Relaxed structures: Fm-3m Al(111) on P-3m1 BaMg2Sb2(0001)

21 cells of Al(111) on 7 of BaMg2Sb2(0001), with [5-1-4] along [5-4-10]; the film is strained by −2.0% and −2.0% in the plane and +1.7% along its normal. The learned potential PET-MAD placed the film on the substrate, for up to three pairs of terminations. DFT then relaxed up to 6 Å on each side of the interface, with the rest of the substrate held and the rest of the film rigid, and the same atoms of each slab alone.

The interface (Al126Ba21Mg42Sb42), relaxed in r2SCAN+rVV10:
231
Lattice="-2.3879 12.4081 0 -9.5518 -8.2721 0 0 0 50.4" pbc="T T F"
Mg -9.556 -2.755 7.043
Mg -4.78 -2.755 7.043
Mg -7.168 1.381 7.043
Mg -2.392 1.381 7.043
Mg -9.556 5.517 7.043
Mg -4.78 5.517 7.043
Mg -2.392 9.653 7.043
Sb -9.554 -5.514 7.577
Sb -7.166 -1.378 7.577
Sb -2.39 -1.378 7.577
Sb -9.554 2.758 7.577
Sb -4.778 2.758 7.577
Sb -7.166 6.894 7.577
Sb -2.39 6.894 7.577
Ba -9.55 -8.269 9.881
Ba -7.162 -4.133 9.881
Ba -9.55 0.003 9.881
Ba -4.774 0.003 9.881
Ba -7.162 4.139 9.881
Ba -2.387 4.139 9.881
Ba -4.774 8.275 9.881
Sb -9.552 -2.757 12.064
Sb -4.776 -2.757 12.064
Sb -7.164 1.379 12.064
Sb -2.388 1.379 12.064
Sb -9.552 5.515 12.064
Sb -4.776 5.515 12.064
Sb -2.388 9.651 12.064
Mg -9.552 -5.515 12.941
Mg -7.164 -1.379 12.941
Mg -2.388 -1.379 12.941
Mg -9.552 2.757 12.941
Mg -4.776 2.757 12.941
Mg -7.164 6.893 12.941
Mg -2.388 6.893 12.941
Mg -9.552 -2.757 14.959
Mg -4.776 -2.757 14.959
Mg -7.164 1.379 14.959
Mg -2.388 1.379 14.959
Mg -9.552 5.515 14.959
Mg -4.776 5.515 14.959
Mg -2.388 9.651 14.959
Sb -9.552 -5.515 15.837
Sb -7.164 -1.379 15.837
Sb -2.388 -1.379 15.837
Sb -9.552 2.757 15.837
Sb -4.776 2.757 15.837
Sb -7.164 6.893 15.837
Sb -2.388 6.893 15.837
Ba -7.164 -4.136 18.025
Ba -9.552 0 18.025
Ba -4.776 0 18.025
Ba 0 0 18.025
Ba -7.164 4.136 18.025
Ba -2.388 4.136 18.025
Ba -4.776 8.272 18.025
Sb -9.552 -2.757 20.212
Sb -4.776 -2.757 20.212
Sb -7.164 1.379 20.212
Sb -2.388 1.379 20.212
Sb -9.552 5.515 20.212
Sb -4.776 5.515 20.212
Sb -2.388 9.651 20.212
Mg -9.552 -5.515 21.09
Mg -7.164 -1.379 21.09
Mg -2.388 -1.379 21.09
Mg -9.552 2.757 21.09
Mg -4.776 2.757 21.09
Mg -7.164 6.893 21.09
Mg -2.388 6.893 21.09
Mg -9.552 -2.757 23.108
Mg -4.776 -2.757 23.108
Mg -7.164 1.379 23.108
Mg -2.388 1.379 23.108
Mg -9.552 5.515 23.108
Mg -4.776 5.515 23.108
Mg -2.388 9.651 23.108
Sb -9.552 -5.515 23.986
Sb -7.164 -1.379 23.986
Sb -2.388 -1.379 23.986
Sb -9.552 2.757 23.986
Sb -4.776 2.757 23.986
Sb -7.164 6.893 23.986
Sb -2.388 6.893 23.986
Ba -7.179 -4.127 26.149
Ba -7.167 4.151 26.128
Ba -2.39 12.388 26.141
Ba -9.531 0.003 26.15
Ba -4.757 0.019 26.167
Ba -2.382 4.138 26.162
Ba -4.769 8.256 26.158
Sb -4.773 -2.755 28.35
Sb -9.575 5.505 28.273
Sb -9.541 -2.721 28.404
Sb -7.132 1.448 28.388
Sb -2.331 1.359 28.409
Sb -4.819 5.509 28.363
Sb -2.337 9.607 28.389
Mg -9.497 -5.504 29.094
Mg -9.542 2.8 29.115
Mg -4.707 2.778 29.103
Mg -2.426 6.842 29.084
Mg -2.335 -1.428 29.185
Mg -7.148 -1.314 29.173
Mg -7.242 6.858 29.158
Al -4.839 -2.764 31.187
Al -6.909 2.308 31.297
Al -1.791 8.883 31.346
Al -1.489 1.542 31.402
Al -10.26 -1.997 31.472
Al -5.196 4.553 31.525
Al -8.261 -7.09 31.554
Al -6.532 -4.926 31.734
Al -8.628 0.174 31.737
Al -2.453 4.123 31.733
Al -7.905 4.88 31.679
Al -2.787 11.439 31.712
Al -9.284 -4.544 31.798
Al -7.551 -2.411 31.815
Al -3.177 -0.604 31.831
Al -5.858 -0.223 31.751
Al -4.19 1.961 31.815
Al -3.459 6.694 31.789
Al -6.184 7.109 31.815
Al -4.515 9.243 31.758
Al -9.62 2.735 31.891
Al -9.494 -6.153 34.001
Al -5.056 -4.347 34.05
Al -6.06 -1.805 34.039
Al -1.636 -0.026 34.047
Al -7.104 0.777 34.025
Al -2.644 2.531 34.042
Al -5.41 2.95 34.022
Al -3.691 5.083 34.049
Al -6.417 5.481 34.036
Al -9.15 5.873 34.029
Al -1.955 7.269 33.995
Al -2.988 9.816 34.018
Al -7.78 -3.983 34.093
Al -3.352 -2.202 34.059
Al -8.806 -1.401 34.058
Al -4.38 0.373 34.105
Al -9.836 1.142 34.068
Al -8.099 3.318 34.056
Al -10.86 3.735 34.079
Al -0.967 4.713 34.058
Al -4.696 7.657 34.1
Al -7.995 -5.561 36.395
Al -6.29 -3.395 36.395
Al -9.019 -3.001 36.395
Al -4.584 -1.228 36.395
Al -7.313 -0.834 36.395
Al -10.042 -0.44 36.395
Al -0.149 0.544 36.395
Al -2.878 0.938 36.395
Al -5.607 1.332 36.395
Al -8.337 1.726 36.395
Al -11.066 2.12 36.395
Al -1.173 3.105 36.395
Al -3.902 3.499 36.395
Al -6.631 3.893 36.395
Al -9.36 4.286 36.395
Al -2.196 5.665 36.395
Al -4.925 6.059 36.395
Al -7.654 6.453 36.395
Al -3.22 8.226 36.395
Al -5.949 8.62 36.395
Al -4.243 10.786 36.395
Al -6.517 -4.97 38.731
Al -9.246 -4.576 38.731
Al -4.811 -2.804 38.731
Al -7.541 -2.41 38.731
Al -10.27 -2.016 38.731
Al -3.106 -0.637 38.731
Al -5.835 -0.243 38.731
Al -8.564 0.15 38.731
Al -1.4 1.529 38.731
Al -4.129 1.923 38.731
Al -6.858 2.317 38.731
Al -9.587 2.711 38.731
Al -2.424 4.089 38.731
Al -5.153 4.483 38.731
Al -7.882 4.877 38.731
Al -10.611 5.271 38.731
Al -3.447 6.65 38.731
Al -6.176 7.044 38.731
Al -1.741 8.816 38.731
Al -4.47 9.21 38.731
Al -2.765 11.377 38.731
Al -9.469 -6.153 41.059
Al -7.763 -3.986 41.059
Al -3.329 -2.214 41.059
Al -6.058 -1.82 41.059
Al -8.787 -1.426 41.059
Al -1.623 -0.047 41.059
Al -4.352 0.347 41.059
Al -7.081 0.741 41.059
Al -9.81 1.134 41.059
Al -2.647 2.513 41.059
Al -5.376 2.907 41.059
Al -8.105 3.301 41.059
Al -10.834 3.695 41.059
Al -0.941 4.68 41.059
Al -3.67 5.074 41.059
Al -6.399 5.467 41.059
Al -9.128 5.861 41.059
Al -1.964 7.24 41.059
Al -4.693 7.634 41.059
Al -7.422 8.028 41.059
Al -2.988 9.8 41.059
Al -7.99 -5.567 43.411
Al -6.284 -3.4 43.411
Al -9.013 -3.006 43.411
Al -4.578 -1.234 43.411
Al -7.308 -0.84 43.411
Al -10.037 -0.446 43.411
Al -0.144 0.539 43.411
Al -2.873 0.933 43.411
Al -5.602 1.327 43.411
Al -8.331 1.721 43.411
Al -11.06 2.114 43.411
Al -1.167 3.099 43.411
Al -3.896 3.493 43.411
Al -6.625 3.887 43.411
Al -9.354 4.281 43.411
Al -2.191 5.66 43.411
Al -4.92 6.053 43.411
Al -7.649 6.447 43.411
Al -3.214 8.22 43.411
Al -5.943 8.614 43.411
Al -4.237 10.78 43.411

The strained slab of Fm-3m Al(111) alone (Al126), relaxed in r2SCAN+rVV10:
126
Lattice="-2.3879 12.4081 0 -9.5518 -8.2721 0 0 0 25.6" pbc="T T F"
Al -8.239 -7.115 6.952
Al -6.533 -4.948 6.953
Al -9.263 -4.553 6.953
Al -4.827 -2.781 6.953
Al -7.557 -2.387 6.954
Al -10.286 -1.993 6.953
Al -3.122 -0.614 6.954
Al -5.852 -0.22 6.953
Al -8.58 0.174 6.954
Al -1.417 1.552 6.953
Al -4.145 1.946 6.954
Al -6.875 2.34 6.952
Al -9.603 2.733 6.955
Al -2.44 4.112 6.954
Al -5.169 4.506 6.954
Al -7.899 4.9 6.953
Al -3.464 6.672 6.954
Al -6.192 7.066 6.954
Al -1.757 8.84 6.953
Al -4.486 9.234 6.954
Al -2.781 11.399 6.954
Al -9.484 -6.122 9.3
Al -5.049 -4.35 9.299
Al -7.778 -3.956 9.3
Al -3.344 -2.183 9.299
Al -6.073 -1.789 9.3
Al -8.801 -1.396 9.3
Al -1.638 -0.017 9.3
Al -4.367 0.377 9.3
Al -7.096 0.77 9.301
Al -9.825 1.165 9.3
Al -2.661 2.544 9.3
Al -5.389 2.938 9.3
Al -8.119 3.331 9.3
Al -10.848 3.726 9.3
Al -0.955 4.71 9.301
Al -3.684 5.104 9.301
Al -6.414 5.498 9.3
Al -9.142 5.892 9.3
Al -1.979 7.269 9.3
Al -4.708 7.664 9.3
Al -3.003 9.831 9.301
Al -8.007 -5.528 11.631
Al -6.302 -3.361 11.631
Al -9.031 -2.967 11.631
Al -1.867 -1.589 11.631
Al -4.596 -1.195 11.631
Al -7.325 -0.801 11.631
Al -10.054 -0.407 11.631
Al -0.161 0.578 11.631
Al -2.89 0.972 11.631
Al -5.619 1.366 11.631
Al -8.348 1.76 11.631
Al -11.077 2.153 11.631
Al -1.184 3.138 11.631
Al -3.914 3.532 11.631
Al -6.643 3.926 11.631
Al -9.372 4.32 11.631
Al -2.208 5.699 11.631
Al -4.937 6.093 11.631
Al -7.666 6.487 11.631
Al -3.231 8.259 11.631
Al -5.96 8.653 11.631
Al -8.235 -7.103 13.967
Al -6.529 -4.937 13.967
Al -9.258 -4.543 13.967
Al -4.823 -2.77 13.967
Al -7.552 -2.376 13.967
Al -10.281 -1.983 13.967
Al -3.118 -0.604 13.967
Al -5.847 -0.21 13.967
Al -8.576 0.184 13.967
Al -1.412 1.563 13.967
Al -4.141 1.957 13.967
Al -6.87 2.351 13.967
Al -9.599 2.744 13.967
Al -2.435 4.123 13.967
Al -5.164 4.517 13.967
Al -7.894 4.911 13.967
Al -3.459 6.683 13.967
Al -6.188 7.077 13.967
Al -1.753 8.85 13.967
Al -4.482 9.244 13.967
Al -2.776 11.41 13.967
Al -9.481 -6.119 16.295
Al -5.046 -4.347 16.295
Al -7.775 -3.953 16.295
Al -3.341 -2.18 16.295
Al -6.07 -1.786 16.295
Al -8.799 -1.392 16.295
Al -1.635 -0.014 16.295
Al -4.364 0.38 16.295
Al -7.093 0.774 16.295
Al -9.822 1.168 16.295
Al -2.658 2.547 16.295
Al -5.387 2.941 16.295
Al -8.117 3.334 16.295
Al -10.846 3.728 16.295
Al -0.953 4.713 16.295
Al -3.682 5.107 16.295
Al -6.411 5.501 16.295
Al -9.14 5.895 16.295
Al -1.976 7.274 16.295
Al -4.705 7.667 16.295
Al -2.999 9.834 16.295
Al -8.002 -5.533 18.648
Al -6.296 -3.367 18.648
Al -9.025 -2.973 18.648
Al -1.861 -1.594 18.648
Al -4.59 -1.2 18.648
Al -7.319 -0.806 18.648
Al -10.048 -0.413 18.648
Al -0.155 0.572 18.648
Al -2.885 0.966 18.648
Al -5.614 1.36 18.648
Al -8.343 1.754 18.648
Al -11.072 2.148 18.648
Al -1.179 3.133 18.648
Al -3.908 3.526 18.648
Al -6.637 3.921 18.648
Al -9.366 4.314 18.648
Al -2.202 5.693 18.648
Al -4.931 6.087 18.648
Al -7.66 6.481 18.648
Al -3.226 8.253 18.648
Al -5.955 8.647 18.648
